Relaxed structures: Fm-3m NaBr(110) on Pm-3m RbGeI3(110)

2 cells of NaBr(110) on 1 of RbGeI3(110), with [001] along [001]; the film is strained by −1.1% and −1.1% in the plane and +0.9% along its normal. The learned potential PET-MAD placed the film on the substrate, for up to three pairs of terminations. DFT then relaxed up to 6 Å on each side of the interface, with the rest of the substrate held and the rest of the film rigid, and the same atoms of each slab alone.

The interface (18 Br, 6 Ge, 18 I, 18 Na and 6 Rb atoms), relaxed in r2SCAN+rVV10:
66
Lattice="5.8259 0 0 0 8.2391 0 0 0 56" pbc="T T F"
I 2.936 2.89 6.537
Ge 2.961 0.575 7.949
I 5.797 0.082 7.989
Rb 0.007 4.063 8.622
I 2.908 5.958 10.098
I 2.92 1.713 10.478
Rb 0 0 12.325
I 0 4.12 12.325
Ge 2.913 4.12 12.325
I 2.913 2.06 14.385
I 2.913 6.179 14.385
I 0 0 16.445
Ge 2.913 0 16.445
Rb 0 4.12 16.445
I 2.913 2.06 18.504
I 2.913 6.179 18.504
Rb 0 0 20.564
I 0 4.12 20.564
Ge 2.913 4.12 20.564
I 2.913 2.06 22.624
I 2.913 6.179 22.624
I 0 0 24.684
Ge 2.913 0 24.684
Rb 0 4.12 24.684
I 2.917 5.733 26.409
I 2.909 1.723 26.986
Rb 5.771 0.226 28.827
I 0.035 4.124 28.757
Ge 2.77 4.481 28.808
I 2.836 6.846 30.282
Br 5.697 0.855 32.398
Br 5.71 4.923 32.657
Na 2.781 0.77 32.766
Na 2.8 4.979 32.826
Na 5.699 2.863 34.613
Na 5.699 7.016 34.597
Br 2.786 2.846 34.718
Br 2.785 7.026 34.781
Br 5.695 0.819 36.778
Na 2.777 4.928 36.836
Br 5.691 4.934 36.803
Na 2.784 0.825 36.858
Br 2.778 2.876 38.915
Na 5.691 2.876 38.915
Br 2.778 6.995 38.915
Na 5.691 6.995 38.915
Na 2.778 0.816 41.016
Br 5.691 0.816 41.016
Na 2.778 4.935 41.016
Br 5.691 4.935 41.016
Br 2.778 2.876 43.117
Na 5.691 2.876 43.117
Br 2.778 6.995 43.117
Na 5.691 6.995 43.117
Na 2.775 0.817 45.185
Br 5.691 0.815 45.237
Na 2.775 4.936 45.185
Br 5.691 4.934 45.237
Br 2.78 2.876 47.28
Br 2.78 6.996 47.28
Na 5.695 2.879 47.412
Na 5.695 6.999 47.412
Na 2.779 0.817 49.236
Na 2.779 4.936 49.236
Br 5.694 0.815 49.473
Br 5.694 4.934 49.473

The strained slab of Fm-3m NaBr(110) alone (18 Br and 18 Na atoms), relaxed in r2SCAN+rVV10:
36
Lattice="5.8259 0 0 0 8.2391 0 0 0 30.24" pbc="T T F"
Br 5.681 0.809 6.665
Br 5.681 4.929 6.665
Na 2.766 0.814 6.899
Na 2.766 4.934 6.899
Na 5.682 2.872 8.724
Na 5.682 6.992 8.724
Br 2.768 2.873 8.856
Br 2.768 6.993 8.856
Na 2.768 0.814 10.947
Br 5.681 0.811 10.901
Na 2.768 4.933 10.947
Br 5.681 4.931 10.901
Br 2.769 2.872 13.018
Na 5.682 2.872 13.018
Br 2.769 6.992 13.018
Na 5.682 6.992 13.018
Na 2.769 0.812 15.119
Br 5.682 0.812 15.119
Na 2.769 4.932 15.119
Br 5.682 4.932 15.119
Br 2.769 2.872 17.22
Na 5.682 2.872 17.22
Br 2.769 6.992 17.22
Na 5.682 6.992 17.22
Na 2.767 0.813 19.288
Br 5.682 0.811 19.34
Na 2.767 4.933 19.288
Br 5.682 4.931 19.34
Br 2.771 2.873 21.382
Br 2.771 6.992 21.382
Na 5.687 2.876 21.515
Na 5.687 6.995 21.515
Na 2.77 0.813 23.338
Na 2.77 4.933 23.338
Br 5.685 0.811 23.576
Br 5.685 4.931 23.576
